Relaxed structures from a DFT study of the aqueous cleavage of the Si-O bond of SiH(OSiH3)2-OSiH3 (a cluster model of hydrogen silsesquioxane) by acid hydrolysis with H3O⁺; 3 further explicit waters

They can include metastable forms and fragments. Learned potentials proposed many of the starting structures.

The reactants' complex (19 H, 7 O and 4 Si atoms, charge +1, singlet), relaxed in B3LYP-D4 in a continuum of water:
30
pbc="F F F"
Si -1.809 -1.862 1.971
O -0.718 -1.431 0.784
Si -0.654 -1.089 -0.811
O 0.914 -0.914 -1.228
Si 2.309 -1.809 -1.421
O -1.408 0.338 -1.057
Si -1.967 1.311 -2.291
O 1.506 1.932 -1.162
O -1.411 1.723 1.506
O 1.811 -0.558 1.942
O 1.151 1.862 1.382
H -1.973 -3.332 1.956
H -1.238 -1.418 3.26
H -3.106 -1.199 1.71
H -1.287 -2.154 -1.599
H 2.325 -2.378 -2.787
H 2.338 -2.894 -0.415
H 3.445 -0.882 -1.233
H -3.276 0.797 -2.751
H -2.11 2.671 -1.73
H -0.993 1.298 -3.405
H 2.403 2.154 -1.457
H 1.342 1.945 0.378
H 1.386 0.987 -1.379
H -1.876 2.575 1.514
H -1.611 1.324 0.637
H 1.917 -0.756 2.886
H 1.002 -1.03 1.665
H 1.457 0.924 1.657
H 0.129 1.866 1.476

The products' complex (19 H, 7 O and 4 Si atoms, charge +1, singlet), relaxed in B3LYP-D4 in a continuum of water:
30
pbc="F F F"
Si 2.826 1.201 1.68
O 1.462 0.432 2.192
Si -0.11 0.048 2.158
O -0.927 1.164 1.312
Si -2.189 1.815 0.483
O 0.443 -0.11 -1.77
Si 1.087 1.384 -2.095
O 1.634 -2.059 -0.313
O -2.032 -1.038 -2.014
O -0.28 -1.437 1.456
O -2.408 -2.131 0.144
H 3.244 0.642 0.373
H 3.885 0.965 2.688
H 2.567 2.653 1.546
H -0.646 -0.038 3.521
H -2.575 3.089 1.133
H -1.773 2.076 -0.912
H -3.337 0.877 0.495
H 0.195 2.003 -3.1
H 2.461 1.248 -2.637
H 1.13 2.227 -0.877
H 2.552 -1.924 -0.025
H 1.615 -2.939 -0.724
H 0.957 -0.788 -1.263
H -2.051 -1.674 -2.748
H -2.267 -1.652 -0.841
H 0.445 -1.739 0.842
H -1.605 -1.876 0.715
H -3.198 -1.746 0.565
H -1.102 -0.673 -1.983

An intermediate (19 H, 7 O and 4 Si atoms, charge +1, singlet), relaxed in B3LYP-D4 in a continuum of water:
30
pbc="F F F"
Si 2.807 0.673 0.279
O 1.521 -0.06 -0.447
Si -0.104 0.006 -0.599
O -0.993 -0.173 0.768
Si -1.681 -1.217 1.842
O -0.09 1.922 -0.14
Si -0.803 2.617 1.23
O -0.153 -1.751 -1.101
O 0.933 3.371 -1.982
O -2.402 -2.834 -1.802
O 1.256 -3.479 0.22
H 3.167 1.912 -0.45
H 3.939 -0.279 0.236
H 2.481 1.005 1.687
H -0.743 0.401 -1.854
H -2.768 -1.978 1.18
H -2.231 -0.408 2.951
H -0.659 -2.16 2.357
H -0.192 2.046 2.444
H -2.264 2.403 1.207
H -0.493 4.06 1.122
H 0.296 2.543 -0.86
H 0.405 -2.433 -0.594
H -1.032 -2.169 -1.388
H 1.855 3.582 -1.76
H 0.501 4.23 -2.116
H -3.069 -2.694 -1.109
H -2.787 -2.444 -2.604
H 2.209 -3.326 0.112
H 1.092 -3.365 1.171

An intermediate (19 H, 7 O and 4 Si atoms, charge +1, singlet), relaxed in B3LYP-D4 in a continuum of water:
30
pbc="F F F"
Si -0.718 2.8 1.089
O -1.272 1.553 0.086
Si -0.201 0.033 -0.562
O 1.03 0.712 0.283
Si 2.56 0.546 0.875
O -1.169 -1.012 0.238
Si -2.202 -1.12 1.519
O 2.653 -0.768 -2.932
O -3.591 1.751 -0.971
O 0.77 -1.358 -1.249
O 1.449 -3.308 0.316
H -1.895 3.675 1.286
H -0.275 2.232 2.376
H 0.369 3.545 0.423
H -0.518 0.498 -1.911
H 2.835 1.729 1.721
H 3.531 0.484 -0.243
H 2.656 -0.693 1.683
H -3.526 -0.564 1.152
H -1.659 -0.38 2.683
H -2.339 -2.555 1.855
H 3.463 -0.528 -2.453
H -4.156 1.032 -0.643
H 2.915 -1.493 -3.523
H -2.2 1.645 -0.345
H -3.558 1.626 -1.934
H 1.512 -1.169 -1.913
H 1.034 -2.131 -0.643
H 1.824 -2.953 1.138
H 0.679 -3.829 0.599
